Relaxed structures from a DFT study of these cases:
- an O vacancy with added S near the interface of amorphous HfO2 on amorphous InGaZn4O7
- an O vacancy near the interface of amorphous HfO2 on amorphous InGaZn4O7

They can include metastable forms and reference structures, such as a clean host or a free molecule. Learned potentials proposed many of the starting structures, and made any amorphous part.

A periodic cell (Ga11Hf40In11O157Zn44), relaxed in r2SCAN:
263
Lattice="11 0 0 0 11 0 0 0 26.5684" pbc="T T T"
O 4.378 8.576 0.139
O 10.932 7.096 0.512
O 2.96 6.428 0.632
O 9.712 9.473 0.807
In 1.447 2.493 0.859
O 6.734 8.943 0.948
Zn 7.33 7.091 1.114
Zn 0.136 10.772 1.053
O 1.897 9.957 1.249
O 6.17 5.532 1.278
Zn 5.875 1.779 1.471
O 1.256 4.46 1.47
Zn 2.873 8.336 1.489
O 5.154 10.966 1.496
In 7.983 10.471 1.588
O 10.829 1.546 1.985
Zn 4.425 5.958 1.99
Zn 3.303 0.026 2.144
O 7.788 1.437 2.191
Zn 10.147 7.885 2.174
O 2.602 1.812 2.465
O 5.321 3.258 2.526
O 8.859 4.116 2.639
Zn 5.521 9.107 2.584
Ga 9.264 2.353 2.744
Zn 6.881 4.339 2.693
O 8.398 7.244 2.762
O 4.214 7.754 2.874
Zn 1.443 5.158 3.23
O 3.43 5.371 3.584
O 0.074 6.501 3.619
O 7.028 9.963 3.582
Zn 0.943 1.799 3.711
In 3.704 3.173 3.767
O 10.229 9.162 3.877
O 3.963 10.516 3.979
In 8.998 5.695 4.115
O 1.663 3.489 4.398
Zn 5.745 0.18 4.453
O 9.905 1.857 4.472
O 2.155 8.345 4.517
Zn 8.182 8.699 4.488
O 7.046 4.859 4.603
Ga 3.548 6.979 4.644
Zn 10.095 10.925 4.704
Ga 0.374 7.943 4.752
O 5.018 2.009 5.03
O 1.236 0.268 5.073
Ga 2.711 9.999 5.174
Zn 6.361 3.325 5.484
O 8.236 7.187 5.668
O 5.007 7.359 5.733
Zn 0.982 4.649 5.864
O 9.994 4.938 5.857
Zn 9.515 3.029 6.089
O 2.333 6.055 6.105
Zn 6.487 6.109 6.1
O 8.831 10.365 6.078
O 5.934 10.766 6.45
Ga 1.159 1.322 6.626
O 0.067 7.939 6.57
O 7.736 2.371 6.741
Zn 4.659 1.316 6.807
O 0.408 2.96 6.894
O 5.334 4.441 6.865
Zn 5.251 8.905 6.881
O 3.203 9.458 6.912
Ga 7.626 0.457 6.952
Zn 3.661 5.244 7.337
In 9.425 6.55 7.332
Zn 10.129 9.559 7.332
O 2.823 1.107 7.398
Zn 1.876 7.626 7.532
O 0.081 0.264 7.712
O 7.58 5.555 7.975
In 6.605 3.627 8.417
Ga 2.59 10.468 8.496
O 5.199 2.008 8.569
Zn 0.619 3.92 8.642
O 3.355 6.783 8.604
O 10.771 5.661 8.717
O 6.098 8.302 8.677
O 9.32 8.427 8.738
O 7.621 0.216 8.776
O 2.576 4.093 8.827
O 1.455 9.056 8.952
Zn 3.264 2.322 9.215
Ga 0.187 0.999 9.411
Zn 4.244 8.281 9.479
Zn 5.713 0.452 9.589
In 6.729 6.433 9.691
O 4.119 10.242 9.673
O 1.973 0.784 9.835
O 10.653 2.683 9.786
In 7.658 9.329 9.862
O 5.337 4.882 10.121
In 3.262 5.481 10.312
In 10.82 9.026 10.273
O 7.419 3.093 10.44
O 10.026 0.067 10.451
Zn 8.259 1.318 10.472
Ga 10.342 5.926 10.467
O 8.511 6.077 10.855
O 3.932 2.128 11.1
O 0.434 7.229 11.162
O 3.639 7.437 11.235
O 6.841 10.977 11.177
Zn 5.579 3.216 11.279
O 6.562 7.781 11.362
O 9.017 9.018 11.508
In 3.311 0.041 11.584
Zn 10.763 2.651 11.721
Zn 8.467 4.277 11.68
O 10.532 4.585 11.756
Zn 1.994 8.101 12.055
O 1.536 9.996 12.133
O 2.544 4.825 12.186
Ga 5.04 7.812 12.388
Zn 9.423 10.746 12.368
O 9.097 1.712 12.499
Zn 2.72 2.866 12.456
Zn 8.299 7.502 12.48
O 4.623 9.585 12.751
Zn 6.461 10.262 12.911
O 0.999 2.027 13.046
O 5.45 3.432 13.215
Zn 0.415 5.634 13.159
O 3.784 0.927 13.539
O 8.226 4.27 13.649
O 5.193 6.521 13.718
O 9.612 6.713 13.721
O 1.596 7.224 13.747
Zn 3.462 5.346 13.792
Zn 0.966 10.928 13.819
Zn 6.387 4.928 13.959
O 7.253 8.689 14.013
O 10.069 9.945 14.018
Ga 8.567 2.506 14.097
Zn 10.834 8.152 14.204
O 7.314 0.239 14.464
O 2.915 3.305 14.52
Hf 4.703 2.309 14.718
Zn 3.885 10.321 14.662
O 7.038 1.647 14.848
O 10.89 4.595 14.824
Hf 0.888 2.821 14.999
O 1.974 9.73 15.129
O 4.322 8.525 15.324
O 9.768 2.133 15.453
Hf 9.185 5.629 15.487
Hf 6.116 7.741 15.544
Hf 8.562 9.671 15.475
O 1.046 0.945 15.609
O 3.067 5.842 15.625
O 7.026 5.888 15.573
Hf 2.402 7.756 15.636
O 8.76 7.732 16.044
O 4.782 0.715 16.074
O 5.065 3.828 16.112
O 0.458 7.61 16.109
O 8.205 3.971 16.409
O 6.717 9.484 16.552
O 10.104 9.847 16.684
O 1.678 3.362 16.837
Hf 1.173 10.478 17
Hf 3.304 4.537 17.109
O 5.3 6.788 17.252
Hf 8.957 2.279 17.358
Hf 6.527 4.844 17.426
Hf 5.91 0.08 17.528
O 9.813 5.86 17.497
O 2.576 8.76 17.506
Hf 10.239 7.838 17.663
O 7.862 0.601 18.017
O 2.221 0.757 18.094
O 10.544 0.927 18.066
O 2.839 6.117 18.315
O 10.235 3.376 18.444
Hf 1.057 2.279 18.526
O 4.862 4.29 18.523
Hf 4.061 7.774 18.518
O 7.571 3.308 18.659
O 8.66 8.724 18.737
O 0.246 9.475 18.749
O 4.867 9.842 18.692
O 7.491 6.014 18.821
O 5.335 1.529 19.162
O 2.36 3.782 19.227
Hf 9.133 4.908 19.332
O 0.49 7.069 19.399
Hf 9.516 10.561 19.38
O 5.602 7.551 19.885
Hf 4.198 3.267 20.115
Hf 1.785 5.625 20.114
Hf 7.656 7.776 20.22
O 2.948 7.583 20.445
Hf 1.139 8.779 20.419
O 2.499 10.3 20.447
Hf 4.438 10.954 20.366
O 9.066 1.281 20.454
O 0.833 1.981 20.521
Hf 7.205 2.12 20.483
O 10.906 4.699 20.658
O 8.542 3.772 20.944
O 8.999 6.469 20.855
O 10.969 10.412 21.03
O 5.869 3.523 21.135
O 8.566 9.541 21.068
O 6.331 0.356 21.171
O 3.486 1.591 21.157
O 3.555 4.98 21.169
Hf 10.224 2.721 21.503
Hf 4.761 7.483 21.733
Hf 1.699 0.632 21.847
O 4.666 9.554 21.867
O 10.966 8.015 22.056
O 6.763 8.143 22.139
O 1.406 5.981 22.247
Hf 10.185 5.89 22.442
O 5.828 5.962 22.597
O 7.527 2.311 22.682
O 10.883 1.197 22.845
Hf 9.871 9.84 22.759
Hf 6.468 10.152 22.803
O 1.774 9.686 22.941
O 1.798 3.286 22.958
Hf 6.617 4.118 22.997
Hf 3.004 4.731 23.141
O 10.334 3.919 23.151
O 3.533 7.228 23.325
O 8.306 5.501 23.427
Hf 1.5 7.705 23.502
O 8.275 10.864 23.478
O 4.667 3.55 23.651
O 8.852 8.263 23.734
O 2.342 0.99 23.796
O 5.7 0.555 24.144
Hf 7.125 7.125 24.071
O 10.916 6.683 24.435
Hf 0.586 2.442 24.464
O 5.969 8.849 24.492
O 10.855 9.608 24.629
Hf 7.75 1.484 24.66
O 2.419 5.682 24.84
Hf 4.072 1.919 24.85
Zn 9.209 4.119 24.899
O 9.567 2.048 24.995
O 7.281 3.593 24.959
Hf 1.882 10.412 25.059
O 5.605 6.075 25.192
O 2.169 8.385 25.284
Hf 3.918 7.127 25.476
O 2.44 2.893 25.615
Hf 9.85 8.109 25.626
O 3.698 0.045 25.739
O 0.019 4.059 25.712
O 8.162 7.059 25.884
O 0.806 0.872 26.008
Hf 5.542 10.138 26.123
O 7.315 0.262 26.23
O 5.245 2.54 26.302
Zn 5.965 4.389 26.258
Hf 1.097 5.624 26.426
